Relaxed structures from a DFT study of a free-standing (010) film of 6 cation layers cut from monoclinic (P21/c) Hf0.5Zr0.5O2; Hf and Zr in alternate planes, with 1 × (O replaced by 2 Cl) on each face per 27 Å² cell

They can include metastable forms, forms that only their symmetry keeps from distorting, and reference structures, such as a clean host or a free molecule. Many lattices were held, and may come from another functional. Learned potentials proposed many of the starting structures, and made any amorphous part.

A film (4 Cl, 6 Hf, 22 O and 6 Zr atoms), relaxed in r2SCAN+rVV10:
38
Lattice="5.1073 0 0 0.8419 5.2008 0 0 0 31.1" pbc="T T F"
Cl 5.214 2.601 7.008
Cl 3.17 0.284 7.336
O 2.505 3.198 8.151
Zr 1.649 1.64 8.806
Hf 4.119 3.67 9.153
O 4.994 1.891 9.797
O 2.291 0.064 10.196
O 2.698 2.623 10.499
O 5.501 4.411 10.625
Zr 3.87 1.052 11.379
Hf 2.051 4.116 11.816
O 0.523 0.847 12.404
O 3.234 2.492 12.923
O 3.646 5.073 12.913
O 0.904 3.455 13.347
Zr 1.664 1.506 13.989
Hf 4.272 3.671 14.416
O 5.01 1.757 15.019
O 2.309 0.073 15.443
O 2.719 2.694 15.578
O 5.444 4.335 15.977
Zr 3.883 1.076 16.594
Hf 2.068 4.098 17.03
O 0.562 0.85 17.591
O 3.222 2.501 18.098
O 3.66 5.065 18.125
O 0.956 3.481 18.631
Zr 1.685 1.464 19.209
Hf 4.264 3.702 19.618
O 4.955 1.717 20.087
O 2.416 0.116 20.644
O 2.814 2.678 20.895
O 5.524 4.386 21.148
Zr 4.031 1.051 21.763
Hf 1.603 3.385 22.409
O 0.636 1.806 22.519
Cl 3.239 2.423 23.962
Cl 5.602 4.791 24.092

A film (4 Cl, 6 Hf, 22 O and 6 Zr atoms), relaxed in r2SCAN+rVV10:
38
Lattice="5.1073 0 0 0.8419 5.2008 0 0 0 31" pbc="T T F"
Cl 5.214 2.605 7.002
Cl 3.173 0.289 7.331
O 2.506 3.203 8.144
Zr 1.648 1.647 8.798
Hf 4.12 3.676 9.147
O 4.996 1.9 9.793
O 2.29 0.07 10.189
O 2.697 2.629 10.492
O 5.501 4.422 10.614
Zr 3.867 1.059 11.372
Hf 2.052 4.124 11.808
O 0.516 0.851 12.401
O 3.231 2.501 12.917
O 3.644 5.082 12.904
O 0.897 3.458 13.328
Zr 1.655 1.52 13.976
Hf 4.276 3.681 14.412
O 5.017 1.782 15.026
O 2.296 0.085 15.431
O 2.717 2.708 15.578
O 5.461 4.37 15.944
Zr 3.859 1.081 16.586
Hf 2.082 4.122 17.02
O 0.511 0.853 17.63
O 3.224 2.506 18.106
O 3.663 5.079 18.088
O 0.924 3.475 18.581
Zr 1.622 1.521 19.194
Hf 4.282 3.658 19.616
O 5.046 1.82 20.342
O 3.104 5.196 20.505
O 2.711 2.695 20.826
O 5.409 4.474 21.208
Zr 3.701 1.08 21.904
Hf 2.069 4.248 22.147
O 2.053 0.655 22.809
Cl 3.475 2.943 23.723
Cl 5.659 5.163 23.998

A film (4 Cl, 6 Hf, 22 O and 6 Zr atoms), relaxed in r2SCAN+rVV10:
38
Lattice="5.1073 0 0 0.8419 5.2008 0 0 0 31.2" pbc="T T F"
Cl 5.211 2.602 7.021
Cl 3.167 0.285 7.349
O 2.502 3.198 8.163
Zr 1.645 1.642 8.82
Hf 4.116 3.671 9.163
O 4.989 1.892 9.808
O 2.287 0.065 10.209
O 2.693 2.625 10.51
O 5.496 4.412 10.638
Zr 3.865 1.055 11.39
Hf 2.048 4.12 11.827
O 0.52 0.853 12.412
O 3.229 2.499 12.932
O 3.642 5.079 12.926
O 0.9 3.462 13.361
Zr 1.657 1.514 13.998
Hf 4.269 3.675 14.429
O 4.999 1.758 15.025
O 2.302 0.078 15.456
O 2.711 2.703 15.585
O 5.435 4.337 15.997
Zr 3.87 1.081 16.607
Hf 2.072 4.117 17.038
O 0.559 0.872 17.589
O 3.207 2.515 18.093
O 3.651 5.086 18.157
O 0.953 3.495 18.644
Zr 1.646 1.509 19.215
Hf 4.257 3.663 19.627
O 4.932 1.692 20.081
O 2.305 0.071 20.653
O 2.787 2.724 20.952
O 5.392 4.262 21.218
Zr 3.923 1.051 21.774
Hf 2.005 4.273 22.255
O 0.534 0.905 22.594
Cl 3.912 5.061 23.804
Cl 1.609 2.981 24.179

A film (4 Cl, 6 Hf, 22 O and 6 Zr atoms), relaxed in r2SCAN+rVV10:
38
Lattice="5.1073 0 0 0.8419 5.2008 0 0 0 30.8" pbc="T T F"
Cl 5.217 2.604 7.023
Cl 3.174 0.287 7.351
O 2.509 3.201 8.164
Zr 1.652 1.645 8.82
Hf 4.123 3.674 9.167
O 4.997 1.895 9.811
O 2.294 0.068 10.211
O 2.7 2.628 10.511
O 5.504 4.416 10.639
Zr 3.873 1.058 11.392
Hf 2.056 4.123 11.829
O 0.526 0.854 12.417
O 3.238 2.501 12.932
O 3.649 5.082 12.931
O 0.906 3.46 13.358
Zr 1.667 1.518 14.001
Hf 4.278 3.679 14.43
O 5.013 1.766 15.034
O 2.31 0.084 15.465
O 2.718 2.709 15.577
O 5.447 4.343 15.992
Zr 3.882 1.085 16.608
Hf 2.083 4.119 17.036
O 0.549 0.855 17.616
O 3.23 2.515 18.077
O 3.649 5.095 18.184
O 0.946 3.459 18.606
Zr 1.66 1.523 19.226
Hf 4.279 3.665 19.621
O 4.973 1.707 20.171
O 2.318 0.089 20.714
O 2.769 2.736 20.816
O 5.42 4.282 21.186
Zr 3.905 1.107 21.866
Hf 2.039 4.267 22.168
O 0.511 0.833 22.696
Cl 2.345 2.45 23.777
Cl 4.077 4.772 23.759
